Relaxed structures: Pbcm CaNb2O4(011) on C2/c BiVO4(110)

1 cell of CaNb2O4(011) on 2 of BiVO4(110), with [100] along [001]; the film is strained by +1.2% and −4.4% in the plane and +1.5% along its normal. The learned potential PET-MAD placed the film on the substrate, for up to three pairs of terminations. DFT then relaxed up to 6 Å on each side of the interface, with the rest of the substrate held and the rest of the film rigid, and the same atoms of each slab alone.

The interface (16 Bi, 18 Ca, 36 Nb, 136 O and 16 V atoms), relaxed in r2SCAN+rVV10:
222
Lattice="5.1104 0 0 0.0016 12.6461 0 0 0 56" pbc="T T F"
O 2.999 3.998 6.874
O 0.445 10.321 6.874
Bi 1.324 2.122 7.108
Bi 3.88 8.445 7.108
O 4.467 6.286 7.287
O 1.913 12.609 7.287
O 4.568 1.022 7.75
O 2.014 7.345 7.75
V 3.949 4.812 7.95
V 1.394 11.135 7.95
O 0.271 3.776 8.245
O 2.827 10.099 8.245
O 2.407 2.218 8.959
O 4.963 8.541 8.959
V 3.817 1.169 9.25
V 1.262 7.492 9.25
O 3.133 5.037 9.489
O 0.578 11.36 9.489
O 0.594 6.094 10.017
O 3.15 12.417 10.017
O 5.006 1.76 10.284
Bi 1.328 3.891 10.345
O 2.451 8.083 10.284
Bi 3.884 10.214 10.345
Bi 1.304 0.146 11.595
Bi 3.86 6.469 11.595
O 2.586 2.226 11.71
O 0.032 8.549 11.71
O 4.549 4.168 11.938
O 1.995 10.491 11.938
O 1.994 5.145 12.37
O 4.55 11.468 12.37
V 3.836 2.811 12.727
V 1.282 9.134 12.727
O 0.003 1.681 13.018
O 2.559 8.004 13.018
O 2.558 0.281 13.614
O 0.004 6.604 13.614
V 1.281 5.473 13.905
V 3.837 11.796 13.905
O 3.123 3.14 14.262
O 0.569 9.463 14.262
O 0.568 4.116 14.694
O 3.124 10.439 14.694
O 2.558 6.018 14.938
O 0.004 12.341 14.938
Bi 1.28 1.78 15.069
Bi 3.836 8.103 15.069
Bi 3.835 4.433 16.243
Bi 1.281 10.756 16.243
O 2.557 0.195 16.375
O 0.003 6.518 16.375
O 4.548 2.097 16.618
O 1.993 8.42 16.618
O 1.992 3.074 17.05
O 4.548 9.397 17.05
V 3.834 0.74 17.407
V 1.28 7.063 17.407
O 2.557 5.932 17.698
O 0.003 12.255 17.698
O 0.002 4.533 18.294
O 2.558 10.856 18.294
V 1.279 3.402 18.585
V 3.835 9.725 18.585
O 3.121 1.069 18.942
O 0.567 7.392 18.942
O 0.587 2.074 19.434
O 3.115 8.418 19.459
O 2.6 3.946 19.576
O 0.014 10.277 19.62
Bi 3.766 5.986 19.686
Bi 1.233 12.274 19.775
Bi 3.76 2.276 20.836
Bi 1.234 8.612 20.882
O 4.815 4.554 21.183
O 1.996 6.254 21.16
O 2.34 10.799 21.307
O 4.649 12.6 21.341
O 2.186 0.838 21.931
V 1.191 4.958 21.993
O 1.925 3.366 22.076
O 4.561 7.348 22.135
V 3.768 11.345 22.164
O 4.811 9.964 22.36
O 2.281 8.679 23.112
V 1.454 1.788 23.183
O 4.824 2.512 23.357
V 3.859 8.033 23.495
O 0.789 5.419 23.596
O 3.41 11.61 23.799
Bi 3.711 4.553 23.924
Bi 1.299 10.485 24.116
O 0.952 0.643 24.548
O 2.087 2.831 24.588
O 3.472 6.748 24.633
O 5.022 8.792 24.741
Nb 0.14 2.506 25.42
Ca 1.317 6.807 25.551
O 2.542 9.276 25.889
O 3.748 1.508 26.056
O 1.038 4.397 26.188
O 0.621 10.849 26.304
Ca 2.088 0.095 26.454
Nb 2.802 3.275 26.641
Nb 4.321 9.497 26.61
O 1.087 2.03 27.211
O 0.6 8.236 27.261
O 3.586 4.965 27.514
O 3.362 11.158 27.478
Nb 1.681 9.959 27.921
Nb 0.186 3.83 27.978
O 3.401 8.854 28.405
O 3.609 2.643 28.461
O 0.891 11.746 28.754
O 1.011 5.494 28.879
Ca 5.014 7.432 29.242
Ca 5.056 1.103 29.292
Nb 2.727 4.324 29.321
Nb 4.258 10.598 29.305
O 1.022 3.08 29.83
O 0.887 9.434 29.835
O 3.437 12.371 30.112
O 3.572 6.02 30.18
Nb 1.732 11.222 30.612
Nb 0.138 4.813 30.689
O 3.553 3.654 31.184
O 3.411 10.029 31.163
O 0.859 0.326 31.439
O 0.97 6.616 31.37
Ca 1.912 2.328 31.935
Nb 2.709 5.449 31.97
Ca 1.912 8.574 32.016
Nb 4.265 11.772 31.973
O 0.865 10.576 32.507
O 0.972 4.285 32.576
O 3.407 0.872 32.78
O 3.55 7.244 32.755
Nb 0.132 6.115 33.275
Nb 1.736 12.334 33.326
O 3.572 4.933 33.819
O 3.43 11.207 33.842
O 0.893 1.521 34.028
O 1.004 7.875 34.093
Nb 4.269 0.355 34.629
Nb 2.715 6.676 34.629
Ca 5.067 9.878 34.594
Ca 5.064 3.478 34.673
O 1.007 5.479 35.162
O 0.902 11.835 35.231
O 3.424 2.149 35.415
O 3.566 8.423 35.435
Nb 1.736 1.021 35.933
Nb 0.132 7.239 35.982
O 3.554 6.109 36.498
O 3.411 12.484 36.477
O 0.971 9.071 36.684
O 0.86 2.781 36.753
Ca 1.913 4.783 37.249
Nb 4.263 1.581 37.287
Nb 2.709 7.904 37.284
Ca 1.912 11.03 37.329
O 0.864 0.385 37.821
O 0.972 6.74 37.889
O 3.407 3.327 38.094
O 3.55 9.699 38.069
Nb 1.735 2.143 38.64
Nb 0.132 8.57 38.589
O 3.572 7.388 39.132
O 3.429 1.016 39.156
O 0.893 3.976 39.342
O 1.004 10.33 39.407
Nb 4.27 2.811 39.943
Nb 2.715 9.131 39.942
Ca 5.068 12.333 39.908
Ca 5.064 5.933 39.986
O 0.9 1.644 40.545
O 1.008 7.935 40.476
O 3.425 4.604 40.729
O 3.567 10.878 40.748
Nb 1.737 3.476 41.246
Nb 0.132 9.694 41.295
O 3.41 2.293 41.791
O 3.554 8.564 41.812
O 0.971 11.527 41.998
O 0.86 5.236 42.066
Ca 1.911 0.839 42.643
Nb 4.264 4.036 42.601
Ca 1.913 7.238 42.563
Nb 2.709 10.359 42.598
O 0.864 2.84 43.134
O 0.972 9.195 43.203
O 3.408 5.783 43.408
O 3.55 12.154 43.383
Nb 0.127 11.006 43.898
Nb 1.737 4.583 43.958
O 3.558 9.811 44.416
O 3.42 3.44 44.471
O 1.014 0.098 44.745
O 0.88 6.391 44.652
Ca 5.051 2.091 45.21
Nb 2.712 11.522 45.246
Nb 4.256 5.234 45.274
Ca 5.034 8.36 45.252
O 1.024 10.329 45.777
O 0.891 4.049 45.869
O 3.573 0.604 46.107
O 3.383 7.034 46.129
Nb 1.68 5.881 46.53
Nb 0.159 12.041 46.617
O 3.55 10.9 47.11
O 3.374 4.809 47.239
O 0.797 7.65 47.234
O 0.937 1.23 47.429
Nb 2.728 0.039 47.896
Nb 4.408 6.472 47.907
Ca 2.112 9.335 47.972
Ca 1.889 3.259 48.118
O 0.819 5.306 48.373
O 1.069 11.547 48.555
O 3.487 1.742 48.932
O 3.558 7.806 48.852
Nb 4.998 0.544 49.11

The strained slab of Pbcm CaNb2O4(011) alone (18 Ca, 36 Nb and 72 O atoms), relaxed in r2SCAN+rVV10:
126
Lattice="5.1104 0 0 0.0016 12.6461 0 0 0 38.4" pbc="T T F"
Nb 0.001 2.612 7.351
O 3.536 8.094 7.577
O 3.63 1.453 7.656
O 1.072 4.343 8.014
O 0.895 10.536 8.15
Ca 1.948 12.612 8.402
Ca 2.13 6.518 8.461
Nb 2.71 3.172 8.574
Nb 4.427 9.361 8.576
O 0.982 1.997 9.115
O 0.827 8.213 9.267
O 3.412 11.073 9.271
O 3.536 4.957 9.372
Nb 0.164 3.805 9.877
Nb 1.735 9.967 9.944
O 3.582 2.594 10.381
O 3.455 8.82 10.368
O 0.933 11.803 10.639
O 1.025 5.514 10.728
Nb 2.721 4.317 11.233
Ca 5.069 7.491 11.247
Nb 4.299 10.624 11.218
Ca 5.073 1.122 11.255
O 1.022 3.103 11.748
O 0.919 9.467 11.839
O 3.46 12.408 12.026
O 3.583 6.031 12.068
Nb 1.768 11.265 12.538
Nb 0.149 4.84 12.59
O 3.575 3.686 13.099
O 3.433 10.061 13.077
O 0.992 6.649 13.284
O 0.881 0.358 13.353
Ca 1.934 2.36 13.849
Nb 2.731 5.481 13.885
Ca 1.933 8.607 13.93
Nb 4.287 11.804 13.887
O 0.887 10.608 14.421
O 0.994 4.317 14.49
O 3.429 0.905 14.694
O 3.571 7.276 14.67
Nb 0.154 6.148 15.189
Nb 1.758 12.366 15.24
O 3.594 4.965 15.733
O 3.452 11.239 15.757
O 0.915 1.553 15.942
O 1.025 7.907 16.007
Nb 4.291 0.388 16.543
Nb 2.737 6.708 16.543
Ca 5.089 9.91 16.509
Ca 5.086 3.51 16.587
O 1.029 5.512 17.076
O 0.924 11.867 17.146
O 3.446 2.181 17.329
O 3.588 8.455 17.349
Nb 1.758 1.053 17.847
Nb 0.153 7.271 17.896
O 3.575 6.141 18.413
O 3.433 12.516 18.391
O 0.993 9.104 18.598
O 0.882 2.813 18.667
Nb 4.285 1.613 19.201
Ca 1.935 4.815 19.163
Nb 2.731 7.936 19.198
Ca 1.934 11.062 19.244
O 0.886 0.417 19.735
O 0.994 6.772 19.804
O 3.429 3.36 20.008
O 3.572 9.731 19.983
Nb 0.154 8.603 20.503
Nb 1.757 2.175 20.554
O 3.594 7.42 21.047
O 3.451 1.048 21.07
O 0.915 4.008 21.256
O 1.026 10.363 21.321
Ca 5.09 12.366 21.823
Nb 4.292 2.843 21.857
Ca 5.086 5.965 21.901
Nb 2.737 9.163 21.857
O 1.03 7.967 22.39
O 0.922 1.676 22.459
O 3.447 4.636 22.643
O 3.588 10.91 22.663
Nb 1.758 3.508 23.161
Nb 0.154 9.726 23.21
O 3.432 2.325 23.705
O 3.576 8.596 23.726
O 0.993 11.559 23.912
O 0.882 5.268 23.981
Nb 4.285 4.068 24.515
Ca 1.935 7.27 24.477
Nb 2.731 10.392 24.512
Ca 1.933 0.871 24.557
O 0.886 2.872 25.049
O 0.994 9.227 25.118
O 3.43 5.815 25.322
O 3.572 12.186 25.297
Nb 0.149 11.038 25.812
Nb 1.759 4.615 25.872
O 3.58 9.843 26.331
O 3.442 3.472 26.385
O 0.902 6.423 26.566
O 1.036 0.131 26.66
Ca 5.073 2.123 27.124
Nb 4.278 5.267 27.188
Ca 5.056 8.392 27.166
Nb 2.734 11.554 27.16
O 1.046 10.361 27.691
O 0.913 4.081 27.783
O 3.595 0.636 28.021
O 3.405 7.066 28.043
Nb 1.702 5.913 28.444
Nb 0.181 12.073 28.532
O 3.571 10.932 29.024
O 0.819 7.682 29.149
O 3.396 4.841 29.153
O 0.959 1.263 29.343
Nb 2.749 0.071 29.811
Nb 4.43 6.505 29.821
Ca 2.134 9.367 29.886
Ca 1.911 3.292 30.032
O 0.84 5.338 30.287
O 1.091 11.58 30.469
O 3.509 1.774 30.847
O 3.579 7.838 30.767
Nb 5.02 0.576 31.024

The interface (16 Bi, 18 Ca, 36 Nb, 136 O and 16 V atoms), relaxed in r2SCAN+rVV10:
222
Lattice="5.1104 0 0 0.0016 12.6461 0 0 0 57.6" pbc="T T F"
O 2.999 3.998 7.268
O 0.445 10.321 7.268
Bi 1.324 2.122 7.502
Bi 3.88 8.445 7.502
O 4.467 6.286 7.681
O 1.913 12.609 7.681
O 4.568 1.022 8.144
O 2.014 7.345 8.144
V 3.949 4.812 8.344
V 1.394 11.135 8.344
O 0.271 3.776 8.639
O 2.827 10.099 8.639
O 2.407 2.218 9.353
O 4.963 8.541 9.353
V 3.817 1.169 9.644
V 1.262 7.492 9.644
O 3.133 5.037 9.883
O 0.578 11.36 9.883
O 0.594 6.094 10.411
O 3.15 12.417 10.411
O 5.006 1.76 10.678
Bi 1.328 3.891 10.739
O 2.451 8.083 10.678
Bi 3.884 10.214 10.739
Bi 1.304 0.146 11.989
Bi 3.86 6.469 11.989
O 2.586 2.226 12.104
O 0.032 8.549 12.104
O 4.549 4.168 12.332
O 1.995 10.491 12.332
O 1.994 5.145 12.764
O 4.55 11.468 12.764
V 3.836 2.811 13.121
V 1.282 9.134 13.121
O 0.003 1.681 13.412
O 2.559 8.004 13.412
O 2.558 0.281 14.009
O 0.004 6.604 14.009
V 1.281 5.473 14.299
V 3.837 11.796 14.299
O 3.123 3.14 14.656
O 0.569 9.463 14.656
O 0.568 4.116 15.088
O 3.124 10.439 15.088
O 2.558 6.018 15.332
O 0.004 12.341 15.332
Bi 1.28 1.78 15.463
Bi 3.836 8.103 15.463
Bi 3.835 4.433 16.637
Bi 1.281 10.756 16.637
O 2.557 0.195 16.769
O 0.003 6.518 16.769
O 4.548 2.097 17.012
O 1.993 8.42 17.012
O 1.992 3.074 17.444
O 4.548 9.397 17.444
V 3.834 0.74 17.801
V 1.28 7.063 17.801
O 2.557 5.932 18.092
O 0.003 12.255 18.092
O 0.002 4.533 18.688
O 2.558 10.856 18.688
V 1.279 3.402 18.979
V 3.835 9.725 18.979
O 3.121 1.069 19.336
O 0.567 7.392 19.336
O 3.137 8.356 19.672
O 0.552 2.075 19.865
O 2.582 3.894 19.976
O 0.035 10.254 20.038
Bi 3.788 5.946 20.128
Bi 1.253 12.223 20.12
O 1.706 6.18 21.206
Bi 1.259 8.59 21.228
Bi 3.865 2.159 21.289
O 2.625 10.727 21.422
O 4.582 0.022 21.686
O 4.735 4.5 21.797
O 4.495 7.595 22.046
V 1.108 5.205 22.482
V 3.864 11.262 22.479
O 2.121 0.957 22.632
O 1.968 3.723 22.78
O 0.182 10.208 22.792
O 2.757 6.069 23.462
O 2.442 8.636 23.477
V 3.8 7.438 23.655
O 4.999 2.086 23.76
O 0.214 5.952 23.921
O 3.223 11.398 23.995
V 1.374 1.363 24.095
Bi 3.497 4.126 24.252
Bi 1.252 10.015 24.598
O 4.826 8.281 25.04
O 1.053 12.596 25.147
O 2.377 2.281 25.222
O 2.004 5.075 25.638
Nb 0.514 6.456 25.844
O 2.028 7.626 26.398
O 4.531 4.731 26.666
O 4.708 11.052 26.765
Ca 3.694 9.056 27.025
Nb 1.115 12.289 27.129
Ca 3.514 2.645 27.211
Nb 2.867 5.905 27.23
O 4.622 7.071 27.676
O 4.792 0.898 27.773
O 2.136 10.629 27.915
O 2.04 4.13 28.102
Nb 0.322 5.296 28.511
Nb 3.813 11.778 28.481
O 2.1 0.293 28.895
O 1.997 6.502 29.029
O 4.647 9.957 29.262
O 4.553 3.584 29.357
Ca 0.517 1.617 29.835
Nb 1.276 11.145 29.824
Nb 2.862 4.798 29.884
Ca 0.514 7.998 29.858
O 4.565 6.019 30.375
O 4.649 12.311 30.407
O 2.115 9.371 30.643
O 1.995 3.075 30.7
Nb 3.813 10.512 31.141
Nb 0.318 4.275 31.215
O 2.003 5.437 31.718
O 2.147 11.708 31.697
O 4.586 2.475 31.904
O 4.697 8.765 31.972
Ca 3.644 0.517 32.549
Nb 2.848 3.642 32.504
Ca 3.644 6.763 32.469
Nb 1.293 9.965 32.507
O 4.692 11.161 33.041
O 4.584 4.806 33.109
O 2.007 1.847 33.289
O 2.149 8.219 33.314
Nb 0.314 2.976 33.809
Nb 3.822 9.403 33.86
O 1.984 4.158 34.352
O 2.128 10.53 34.376
O 4.553 1.216 34.627
O 4.663 7.57 34.561
Ca 0.49 11.859 35.128
Nb 2.841 2.415 35.162
Ca 0.492 5.613 35.206
Nb 1.287 8.736 35.163
O 4.549 3.611 35.696
O 4.656 9.902 35.765
O 2.132 6.942 35.949
O 1.99 0.668 35.968
Nb 0.314 1.852 36.515
Nb 3.82 8.07 36.466
O 2.003 2.982 37.032
O 2.147 9.253 37.01
O 4.586 0.02 37.218
O 4.696 6.31 37.286
Nb 2.847 1.187 37.818
Ca 3.644 4.308 37.783
Nb 1.293 7.51 37.821
Ca 3.646 10.708 37.863
O 4.584 2.351 38.423
O 4.692 8.706 38.354
O 2.149 5.764 38.628
O 2.008 12.038 38.603
Nb 0.314 0.521 39.123
Nb 3.821 6.948 39.173
O 1.984 1.703 39.666
O 2.127 8.075 39.69
O 4.663 5.115 39.875
O 4.554 11.407 39.94
Ca 0.49 9.404 40.442
Ca 0.492 3.158 40.52
Nb 1.286 6.281 40.476
Nb 2.843 12.606 40.476
O 4.548 1.156 41.01
O 4.656 7.447 41.079
O 2.131 4.487 41.263
O 1.991 10.859 41.282
Nb 3.82 5.615 41.78
Nb 0.315 12.043 41.829
O 2.002 0.527 42.346
O 2.146 6.798 42.324
O 4.587 10.211 42.531
O 4.696 3.855 42.6
Ca 3.643 1.853 43.096
Nb 1.292 5.055 43.134
Nb 2.849 11.378 43.132
Ca 3.646 8.252 43.177
O 4.692 6.251 43.668
O 4.585 12.542 43.737
O 2.148 3.308 43.941
O 2.008 9.583 43.917
Nb 0.325 10.735 44.428
Nb 3.823 4.506 44.493
O 2.136 5.654 44.995
O 2.001 11.934 44.953
O 4.67 2.701 45.233
O 4.557 8.987 45.284
Ca 0.532 0.744 45.8
Nb 1.307 3.876 45.78
Ca 0.521 7.009 45.776
Nb 2.854 10.211 45.776
O 4.54 11.426 46.305
O 4.665 5.044 46.404
O 2.144 2.074 46.704
O 1.993 8.499 46.669
Nb 3.827 3.214 47.141
Nb 0.295 9.709 47.145
O 2.004 10.881 47.604
O 2.168 4.405 47.679
O 4.799 1.417 47.882
O 4.575 7.934 48.07
Nb 1.049 2.834 48.367
Ca 3.568 12.279 48.399
Nb 2.85 9.122 48.466
Ca 3.601 5.924 48.572
O 4.676 3.922 48.996
O 4.52 10.268 49.018
O 1.984 7.364 49.322
Nb 0.646 8.744 49.746
O 2.036 9.879 50.241

The strained slab of Pbcm CaNb2O4(011) alone (18 Ca, 36 Nb and 72 O atoms), relaxed in r2SCAN+rVV10:
126
Lattice="5.1104 0 0 0.0016 12.6461 0 0 0 38.4" pbc="T T F"
O 2.022 5.125 6.777
Nb 0.668 6.286 7.315
O 1.997 7.613 7.756
O 4.665 4.64 8.063
O 4.845 10.986 8.079
Nb 3.014 5.835 8.496
Ca 3.678 9.006 8.451
Ca 3.737 2.663 8.612
Nb 1.171 12.135 8.661
O 4.695 7.015 9.08
O 4.964 0.866 9.153
O 2.16 4.057 9.401
O 2.215 10.498 9.391
Nb 3.843 11.723 9.845
Nb 0.421 5.23 9.885
O 2.192 0.177 10.402
O 2.113 6.436 10.353
O 4.708 9.892 10.633
O 4.647 3.511 10.728
Nb 2.954 4.734 11.229
Ca 0.608 7.921 11.207
Nb 1.359 11.056 11.241
Ca 0.609 1.536 11.251
O 4.659 5.944 11.747
O 4.713 12.228 11.787
O 2.202 9.29 12.039
O 2.088 3.012 12.068
Nb 3.9 10.431 12.525
Nb 0.411 4.202 12.59
O 2.091 5.36 13.098
O 2.235 11.631 13.077
O 4.673 2.397 13.284
O 4.784 8.688 13.352
Ca 3.732 6.686 13.849
Ca 3.732 0.439 13.929
Nb 2.935 3.565 13.884
Nb 1.381 9.888 13.887
O 4.78 11.084 14.421
O 4.672 4.729 14.489
O 2.094 1.77 14.669
O 2.237 8.141 14.694
Nb 0.402 2.898 15.189
Nb 3.909 9.326 15.24
O 2.072 4.081 15.732
O 2.215 10.453 15.756
O 4.751 7.493 15.941
O 4.64 1.139 16.007
Nb 2.929 2.338 16.542
Nb 1.374 8.658 16.543
Ca 0.578 11.782 16.508
Ca 0.58 5.536 16.586
O 4.636 3.534 17.076
O 4.744 9.825 17.145
O 2.077 0.591 17.348
O 2.219 6.865 17.329
Nb 3.908 7.993 17.846
Nb 0.402 1.775 17.895
O 2.09 2.905 18.412
O 2.234 9.176 18.39
O 4.675 12.588 18.598
O 4.784 6.233 18.666
Nb 2.935 1.109 19.198
Ca 3.731 4.231 19.163
Nb 1.38 7.433 19.201
Ca 3.733 10.63 19.243
O 4.78 8.629 19.734
O 4.672 2.274 19.803
O 2.236 5.686 20.008
O 2.095 11.961 19.983
Nb 0.401 0.443 20.503
Nb 3.909 6.871 20.553
O 2.072 1.626 21.046
O 2.215 7.998 21.07
O 4.75 5.038 21.255
O 4.642 11.329 21.32
Ca 0.578 9.327 21.822
Ca 0.579 3.081 21.9
Nb 1.374 6.203 21.856
Nb 2.93 12.529 21.856
O 4.636 1.079 22.39
O 4.743 7.369 22.459
O 2.219 4.41 22.643
O 2.079 10.782 22.662
Nb 3.907 5.538 23.16
Nb 0.403 11.966 23.209
O 2.09 0.45 23.726
O 2.234 6.721 23.704
O 4.675 10.133 23.912
O 4.784 3.778 23.98
Ca 3.731 1.776 24.477
Nb 1.38 4.978 24.515
Nb 2.936 11.3 24.512
Ca 3.733 8.175 24.557
O 4.779 6.174 25.048
O 4.673 12.465 25.117
O 2.236 3.231 25.322
O 2.095 9.506 25.297
Nb 0.413 10.658 25.808
Nb 3.911 4.429 25.873
O 2.089 11.856 26.333
O 2.224 5.577 26.375
O 4.757 2.623 26.613
O 4.645 8.91 26.664
Ca 0.62 0.667 27.18
Nb 1.395 3.798 27.16
Ca 0.608 6.932 27.156
Nb 2.941 10.134 27.156
O 4.628 11.349 27.685
O 4.753 4.966 27.784
O 2.08 8.421 28.049
O 2.231 1.997 28.084
Nb 3.915 3.136 28.521
Nb 0.383 9.631 28.525
O 2.092 10.804 28.984
O 2.255 4.328 29.059
O 4.887 1.34 29.262
O 4.662 7.857 29.45
Nb 1.136 2.757 29.747
Nb 2.938 9.045 29.846
Ca 3.655 12.201 29.779
Ca 3.689 5.846 29.952
O 4.764 3.845 30.377
O 4.608 10.191 30.398
O 2.072 7.287 30.702
Nb 0.734 8.667 31.126
O 2.123 9.802 31.621

The interface (16 Bi, 18 Ca, 36 Nb, 136 O and 16 V atoms), relaxed in r2SCAN+rVV10:
222
Lattice="5.1104 0 0 0.0016 12.6461 0 0 0 56" pbc="T T F"
O 2.999 3.998 6.831
O 0.445 10.321 6.831
Bi 1.324 2.122 7.064
Bi 3.88 8.445 7.064
O 4.467 6.286 7.243
O 1.913 12.609 7.243
O 4.568 1.022 7.707
O 2.014 7.345 7.707
V 3.949 4.812 7.907
V 1.394 11.135 7.907
O 0.271 3.776 8.202
O 2.827 10.099 8.202
O 2.407 2.218 8.915
O 4.963 8.541 8.915
V 3.817 1.169 9.206
V 1.262 7.492 9.206
O 3.133 5.037 9.445
O 0.578 11.36 9.445
O 0.594 6.094 9.973
O 3.15 12.417 9.973
O 5.006 1.76 10.241
O 2.451 8.083 10.241
Bi 1.328 3.891 10.302
Bi 3.884 10.214 10.302
Bi 1.304 0.146 11.551
Bi 3.86 6.469 11.551
O 2.586 2.226 11.666
O 0.032 8.549 11.666
O 4.549 4.168 11.895
O 1.995 10.491 11.895
O 1.994 5.145 12.327
O 4.55 11.468 12.327
V 3.836 2.811 12.684
V 1.282 9.134 12.684
O 0.003 1.681 12.974
O 2.559 8.004 12.974
O 2.558 0.281 13.571
O 0.004 6.604 13.571
V 1.281 5.473 13.862
V 3.837 11.796 13.862
O 3.123 3.14 14.219
O 0.569 9.463 14.219
O 0.568 4.116 14.651
O 3.124 10.439 14.651
O 2.558 6.018 14.894
O 0.004 12.341 14.894
Bi 1.28 1.78 15.026
Bi 3.836 8.103 15.026
Bi 3.835 4.433 16.2
Bi 1.281 10.756 16.2
O 2.557 0.195 16.331
O 0.003 6.518 16.331
O 4.548 2.097 16.575
O 1.993 8.42 16.575
O 1.992 3.074 17.007
O 4.548 9.397 17.007
V 3.834 0.74 17.363
V 1.28 7.063 17.363
O 2.557 5.932 17.654
O 0.003 12.255 17.654
O 0.002 4.533 18.251
O 2.558 10.856 18.251
V 1.279 3.402 18.542
V 3.835 9.725 18.542
O 3.121 1.069 18.899
O 0.567 7.392 18.899
O 0.594 2.012 19.339
O 3.105 8.342 19.263
O 0.076 10.215 19.539
O 2.525 3.973 19.577
Bi 1.243 12.353 19.607
Bi 3.818 6.052 19.673
Bi 1.26 8.609 20.813
Bi 3.821 2.326 20.888
O 0.007 4.346 21.022
O 4.523 0.088 21.06
O 1.944 6.366 21.104
O 2.835 10.54 21.057
O 4.423 7.441 21.665
V 1.315 4.994 21.915
V 4.031 11.332 21.946
O 1.994 1.132 22.061
O 0.413 10.482 22.206
O 2.665 3.982 22.302
O 4.854 2.284 23.02
V 4.333 7.64 23.403
V 1.188 1.426 23.503
O 0.633 5.386 23.518
O 3.341 11.763 23.459
O 0.975 8.016 23.603
O 3.5 9.084 23.633
Bi 1.745 10.458 24.053
Bi 3.882 3.993 24.233
O 3.244 6.332 24.264
O 0.81 12.593 24.432
O 2.065 2.48 24.526
Nb 1.266 6.587 25.099
O 4.841 7.783 25.719
O 4.717 1.667 26
O 2.2 5.031 26.176
O 1.882 11.181 26.312
Nb 0.367 0.061 26.536
Nb 3.945 6.205 26.545
Ca 1.214 3.038 26.614
O 2.222 7.486 26.956
Ca 0.75 9.215 27.06
O 1.932 1.01 27.282
O 4.476 10.936 27.354
O 4.768 4.535 27.509
Nb 1.321 5.755 27.943
Nb 2.765 11.926 27.957
O 4.443 0.485 28.393
O 4.744 6.947 28.393
O 2.146 3.96 28.731
O 1.943 10.223 28.852
Ca 3.082 8.241 29.224
Ca 3.086 1.989 29.328
Nb 3.874 5.15 29.289
Nb 0.238 11.48 29.285
O 1.963 0.007 29.825
O 2.131 6.33 29.858
O 4.692 3.369 30.109
O 4.531 9.728 30.1
Nb 1.28 4.52 30.6
Nb 2.858 10.92 30.664
O 4.701 5.713 31.141
O 4.559 12.088 31.163
O 2.031 9.126 31.349
O 2.14 2.771 31.417
Ca 1.087 0.768 31.914
Nb 0.293 10.293 31.949
Nb 3.847 3.971 31.952
Ca 1.09 7.168 31.994
O 2.136 5.166 32.485
O 2.03 11.457 32.554
O 4.562 8.498 32.734
O 4.703 2.224 32.759
Nb 1.265 3.408 33.304
Nb 2.869 9.627 33.254
O 4.682 4.535 33.821
O 4.54 10.809 33.797
O 2.107 1.575 34.006
O 1.998 7.867 34.071
Nb 3.841 2.741 34.607
Ca 3.044 5.864 34.573
Nb 0.286 9.066 34.607
Ca 3.047 12.265 34.651
O 1.994 10.263 35.141
O 2.1 3.907 35.21
O 4.686 0.947 35.394
O 4.545 7.32 35.413
Nb 1.263 2.075 35.911
Nb 2.87 8.504 35.96
O 4.7 3.258 36.455
O 4.558 9.633 36.477
O 2.14 0.315 36.731
O 2.031 6.671 36.662
Ca 1.089 10.959 37.227
Nb 3.847 1.516 37.265
Ca 1.089 4.713 37.308
Nb 0.292 7.838 37.263
O 2.136 2.711 37.799
O 2.029 9.002 37.868
O 4.562 6.043 38.048
O 4.704 12.415 38.072
Nb 1.265 0.953 38.618
Nb 2.869 7.172 38.568
O 4.681 2.08 39.135
O 4.54 8.354 39.111
O 2.108 11.766 39.32
O 1.997 5.412 39.385
Nb 3.84 0.286 39.921
Ca 3.044 3.409 39.887
Nb 0.286 6.611 39.921
Ca 3.047 9.81 39.965
O 2.099 1.452 40.524
O 1.994 7.808 40.454
O 4.545 4.865 40.727
O 4.687 11.138 40.707
Nb 1.265 12.266 41.225
Nb 2.869 6.049 41.274
O 4.7 0.803 41.769
O 4.558 7.178 41.791
O 2.03 4.216 41.976
O 2.141 10.507 42.045
Ca 1.088 8.504 42.541
Ca 1.089 2.258 42.622
Nb 0.292 5.383 42.577
Nb 3.848 11.707 42.579
O 2.135 0.256 43.113
O 2.029 6.547 43.182
O 4.561 3.588 43.361
O 4.704 9.96 43.386
Nb 2.867 4.75 43.874
Nb 1.276 11.15 43.933
O 4.539 5.946 44.415
O 4.706 12.302 44.426
O 1.98 3.008 44.684
O 2.136 9.339 44.673
Ca 3.048 0.995 45.185
Nb 0.262 4.198 45.223
Nb 3.882 10.524 45.242
Ca 3.086 7.401 45.321
O 1.959 5.423 45.755
O 2.145 11.68 45.826
O 4.479 2.473 46.123
O 4.752 8.727 46.137
Nb 2.783 3.666 46.552
Nb 1.332 9.902 46.566
O 4.766 11.121 47.079
O 1.949 1.845 47.157
O 4.509 4.697 47.183
O 2.201 8.167 47.512
Nb 0.406 2.943 47.847
Ca 0.961 6.208 47.791
Nb 3.941 9.409 47.949
Ca 1.19 12.566 48.107
O 1.841 4.192 48.345
O 2.253 10.556 48.478
O 5.024 1.549 48.924
O 4.862 7.761 48.975
Nb 1.16 9.019 49.227
